Relaxed point defects in Ta3C3Zr2N (P3m1)

Each is one defect in a periodic cell, named by the atoms that it adds and removes. Nearby atoms may have rearranged, and its site needn't be the most stable one. Unless it was free, the lattice is the bulk crystal's, which may come from another functional.

Cu in place of one Zr atom (C27CuN9Ta27Zr17), relaxed in r2SCAN:
81
Lattice="-9.6052 0 0 4.8026 -8.3183 0 14.4078 -8.3183 12.8321" pbc="T T T"
Ta -1.601 -8.318 0.017
Ta 4.803 -8.318 0.017
Ta -3.202 -5.546 0.017
Ta 0.002 -5.545 0.016
Ta 3.2 -5.545 0.016
Ta 1.601 -2.775 0.016
C -3.202 -7.394 1.193
C -0.005 -7.392 1.185
C 3.206 -7.392 1.185
C -4.802 -4.626 1.185
C -1.601 -4.626 1.185
C 1.601 -4.621 1.189
C -6.407 -1.846 1.185
C -3.202 -1.849 1.155
C 0.004 -1.846 1.185
Zr 0.009 -9.248 2.541
Zr 3.193 -9.248 2.541
Zr -3.202 -3.686 2.541
Zr 6.403 -9.219 2.596
Zr -1.621 -6.482 2.596
Zr 1.601 -6.477 2.567
Zr 4.823 -6.482 2.596
Zr -0.006 -3.694 2.567
Zr 3.208 -3.694 2.567
N -1.527 -8.361 3.898
N 4.729 -8.361 3.898
N -3.202 -5.46 3.898
N 1.601 -8.322 3.964
N -0.007 -5.55 3.976
N 3.209 -5.55 3.976
N -4.8 -2.771 3.964
N -1.604 -2.771 3.964
N 1.601 -2.764 3.976
Zr 1.601 -10.167 5.311
Zr 4.828 -10.115 5.325
Zr 7.978 -10.115 5.325
Zr -0.058 -7.397 5.325
Zr 3.259 -7.397 5.325
Zr -1.633 -4.669 5.325
Zr 4.834 -4.669 5.325
Zr 1.601 -4.621 5.358
Cu 6.403 -7.394 5.834
C 4.795 -12.011 6.66
C 8.012 -12.011 6.66
C 11.206 -12.021 6.663
C 6.403 -9.261 6.69
C 3.206 -9.24 6.663
C 9.601 -9.24 6.663
C 1.601 -6.479 6.66
C 4.787 -6.461 6.69
C 8.02 -6.461 6.69
Ta 3.207 -11.094 7.929
Ta 9.6 -11.094 7.929
Ta 1.601 -8.313 7.929
Ta 4.809 -8.314 7.939
Ta 7.998 -8.314 7.939
Ta 6.403 -5.553 7.939
Ta 6.403 -11.111 7.977
Ta 0.017 -5.536 7.977
Ta 3.185 -5.536 7.977
C 6.403 -12.94 9.244
C 9.607 -12.943 9.246
C 12.806 -12.943 9.246
C 4.805 -10.164 9.246
C 8.002 -10.164 9.246
C 11.206 -10.167 9.244
C 3.205 -7.394 9.246
C 6.403 -7.394 9.243
C 9.602 -7.394 9.246
Ta 9.606 -14.789 10.396
Ta 12.806 -14.789 10.396
Ta 16.009 -14.787 10.411
Ta 8.004 -12.016 10.411
Ta 11.206 -12.011 10.397
Ta 14.409 -12.016 10.411
Ta 6.403 -9.241 10.396
Ta 9.609 -9.245 10.397
Ta 12.803 -9.245 10.397
Ta 9.6 -11.094 12.825
Ta 12.812 -11.094 12.825
Ta 11.206 -8.313 12.825

Cu in place of one Ta atom (C27CuN9Ta26Zr18), relaxed in r2SCAN:
81
Lattice="-9.6052 0 0 4.8026 -8.3183 0 14.4078 -8.3183 12.8321" pbc="T T T"
Ta -1.601 -8.315 0.007
Ta 1.607 -8.315 0.007
Ta 4.806 -8.317 0.016
Ta -3.198 -5.544 0.016
Ta 0.003 -5.546 0.012
Ta 3.205 -5.544 0.016
Ta -4.8 -2.775 0.007
Ta -1.6 -2.77 0.012
Ta 1.606 -2.77 0.012
C -3.195 -7.394 1.181
C 0.003 -7.39 1.183
C 3.201 -7.394 1.18
C -4.799 -4.616 1.181
C -1.603 -4.622 1.173
C 1.609 -4.623 1.173
C -6.403 -1.848 1.183
C -3.196 -1.848 1.183
C 0.003 -1.841 1.173
Zr 0.003 -9.241 2.549
Zr 3.206 -9.241 2.564
Zr 6.406 -9.241 2.564
Zr -1.598 -6.467 2.564
Zr 1.605 -6.467 2.563
Zr 4.806 -6.468 2.565
Zr -3.198 -3.696 2.564
Zr 0.003 -3.695 2.565
Zr 3.204 -3.696 2.563
N -1.604 -8.313 3.96
N 1.61 -8.313 3.96
N 4.806 -8.314 3.981
N -3.201 -5.545 3.981
N 0.003 -5.534 3.971
N 3.207 -5.545 3.981
N -4.8 -2.778 3.96
N -1.59 -2.776 3.971
N 1.596 -2.776 3.971
Zr 1.586 -10.155 5.332
Zr 4.806 -10.165 5.346
Zr 8.025 -10.155 5.332
Zr 0.003 -7.413 5.332
Zr -1.598 -4.62 5.346
Zr 1.604 -4.62 5.346
Zr 3.206 -7.392 5.357
Zr 6.405 -7.392 5.357
Zr 4.806 -4.621 5.357
C 9.608 -9.241 6.644
C 4.806 -12.014 6.678
C 8.004 -12.019 6.679
C 11.212 -12.019 6.679
C 3.211 -9.241 6.679
C 6.4 -9.241 6.679
C 1.607 -6.462 6.679
C 4.806 -6.468 6.693
C 8.004 -6.463 6.679
Ta 9.608 -11.03 7.906
Ta 1.553 -8.346 7.906
Ta 8.059 -8.346 7.906
Ta 3.203 -11.088 7.952
Ta 6.409 -11.088 7.952
Ta 4.805 -8.279 7.979
Ta 3.237 -5.563 7.979
Ta 6.374 -5.562 7.979
Ta 0.003 -5.546 7.952
C 9.608 -12.915 9.235
C 3.186 -7.403 9.235
C 6.426 -7.403 9.235
C 6.412 -12.941 9.263
C 12.805 -12.941 9.263
C 4.806 -10.159 9.263
C 7.999 -10.17 9.27
C 11.217 -10.17 9.27
C 9.608 -7.383 9.27
Ta 12.781 -14.805 10.384
Ta 16.041 -14.805 10.384
Ta 8.037 -12.03 10.384
Ta 11.179 -12.03 10.384
Ta 14.411 -12.013 10.408
Ta 6.408 -9.207 10.384
Ta 9.608 -9.241 10.405
Ta 12.809 -9.207 10.384
Cu 9.611 -14.788 10.648

Cu in place of one C atom (C26CuN9Ta27Zr18), relaxed in r2SCAN:
81
Lattice="-9.6052 0 0 4.8026 -8.3183 0 14.4078 -8.3183 12.8321" pbc="T T T"
Ta -1.598 -8.317 0.025
Ta 1.604 -8.311 0.012
Ta 4.806 -8.317 0.025
Ta -3.199 -5.544 0.025
Ta 0.016 -5.537 0.031
Ta 3.193 -5.537 0.031
Ta -4.804 -2.774 0.012
Ta -1.593 -2.774 0.012
Ta 1.604 -2.785 0.031
C -3.199 -7.392 1.184
C 0.006 -7.393 1.197
C 3.202 -7.393 1.197
C -4.8 -4.617 1.197
C -1.597 -4.617 1.197
C 1.604 -4.62 1.212
C -6.399 -1.848 1.197
C -3.199 -1.847 1.185
C 0.001 -1.848 1.197
Zr 0.009 -9.244 2.56
Zr 3.199 -9.244 2.56
Zr 6.407 -9.237 2.568
Zr -1.601 -6.47 2.567
Zr 1.604 -6.471 2.577
Zr 4.81 -6.47 2.568
Zr -3.199 -3.689 2.56
Zr 0.001 -3.694 2.577
Zr 3.207 -3.694 2.577
N -1.592 -8.32 3.968
N 1.604 -8.316 3.955
N 4.799 -8.32 3.968
N -3.199 -5.537 3.968
N 0.011 -5.539 3.969
N 3.197 -5.539 3.969
N -4.8 -2.772 3.955
N -1.597 -2.772 3.955
N 1.604 -2.78 3.969
Zr 1.604 -10.165 5.343
Zr 4.815 -10.162 5.325
Zr 7.998 -10.162 5.325
Zr -0.005 -7.386 5.325
Zr 3.212 -7.386 5.325
Zr -1.597 -4.629 5.325
Zr 4.804 -4.629 5.325
Zr 6.407 -7.392 5.382
Zr 1.604 -4.62 5.356
C 4.802 -12.012 6.665
C 8.011 -12.011 6.665
C 11.209 -12.006 6.654
C 6.406 -9.254 6.67
C 3.198 -9.245 6.654
C 9.615 -9.245 6.654
C 1.604 -6.472 6.665
C 4.794 -6.461 6.67
C 8.019 -6.461 6.67
Ta 3.217 -11.096 7.945
Ta 6.407 -11.066 7.944
Ta 9.596 -11.096 7.945
Ta 4.714 -8.37 7.869
Ta 8.099 -8.37 7.869
Ta 1.604 -8.303 7.945
Ta -0.018 -5.556 7.944
Ta 3.225 -5.556 7.944
Ta 6.406 -5.437 7.869
C 6.407 -12.938 9.24
C 9.596 -12.924 9.257
C 12.822 -12.924 9.258
C 4.8 -10.182 9.258
C 8.013 -10.182 9.257
C 11.209 -10.165 9.253
C 3.187 -7.389 9.258
Cu 6.407 -7.392 9.33
C 9.626 -7.389 9.258
Ta 16.012 -14.779 10.407
Ta 8.001 -12.017 10.407
Ta 11.209 -12.032 10.394
Ta 14.417 -12.018 10.407
Ta 9.592 -9.232 10.394
Ta 12.826 -9.232 10.394
Ta 9.45 -14.695 10.496
Ta 12.968 -14.695 10.496
Ta 6.406 -9.423 10.496

Cu in place of one N atom (C27CuN8Ta27Zr18), relaxed in r2SCAN:
81
Lattice="-9.6052 0 0 4.8026 -8.3183 0 14.4078 -8.3183 12.8321" pbc="T T T"
Ta 4.803 -8.318 0.017
Ta 0 -5.546 0.018
C -4.803 -4.607 1.149
C -6.391 -1.856 1.149
C -3.214 -1.856 1.149
C -3.196 -7.391 1.161
C 0 -7.393 1.18
C 3.196 -7.391 1.161
C -1.6 -4.622 1.18
C 1.6 -4.622 1.18
C 0 -1.855 1.161
Zr 3.113 -9.294 2.51
Zr 6.492 -9.294 2.51
Zr 4.803 -6.367 2.51
Zr 0 -9.231 2.567
Zr -1.613 -6.477 2.568
Zr 1.613 -6.477 2.568
Zr -3.191 -3.703 2.567
Zr 0 -3.684 2.568
Zr 3.191 -3.703 2.567
N -1.566 -8.323 3.972
N 1.566 -8.323 3.972
Cu 4.803 -8.318 3.962
N -3.188 -5.513 3.972
N 0 -5.546 3.981
N 3.188 -5.513 3.972
N -4.803 -2.773 3.978
N -1.622 -2.801 3.972
N 1.622 -2.801 3.972
Zr 1.617 -10.157 5.33
Zr 7.988 -10.157 5.33
Zr 0 -7.402 5.326
Zr -1.608 -4.617 5.326
Zr 1.608 -4.617 5.326
Zr 4.803 -4.64 5.33
Zr 4.803 -10.259 5.42
Zr 3.122 -7.348 5.42
Zr 6.483 -7.348 5.42
C 4.803 -12.041 6.703
C 8.007 -12.014 6.676
C 11.204 -12.014 6.676
C 3.192 -9.248 6.703
C 6.413 -9.248 6.703
C 9.605 -9.245 6.676
C 1.579 -6.457 6.703
C 4.803 -6.459 6.703
C 8.026 -6.457 6.703
Ta 9.605 -11.091 7.946
Ta 3.193 -11.09 7.963
Ta 6.412 -11.09 7.963
Ta 1.597 -8.326 7.963
Ta 4.803 -8.318 7.956
Ta 8.008 -8.326 7.963
Ta 0 -5.546 7.964
Ta 3.207 -5.539 7.963
Ta 6.399 -5.539 7.963
C 6.404 -12.939 9.259
C 9.605 -12.935 9.256
C 12.806 -12.939 9.259
C 4.803 -10.17 9.261
C 8.009 -10.169 9.256
C 11.202 -10.169 9.256
C 3.199 -7.393 9.261
C 6.406 -7.393 9.261
C 9.605 -7.395 9.259
Ta 9.605 -14.788 10.399
Ta 12.808 -14.788 10.409
Ta 16.008 -14.788 10.409
Ta 8.007 -12.014 10.403
Ta 11.204 -12.014 10.403
Ta 14.408 -12.017 10.409
Ta 6.404 -9.243 10.399
Ta 9.605 -9.246 10.403
Ta 12.807 -9.243 10.399
Ta 12.814 -16.628 12.823
Ta 16.002 -16.628 12.823
Ta 11.217 -13.862 12.823
Ta 17.599 -13.862 12.823
Ta 9.605 -11.091 12.817
Ta 12.811 -11.101 12.823
Ta 16.005 -11.101 12.823
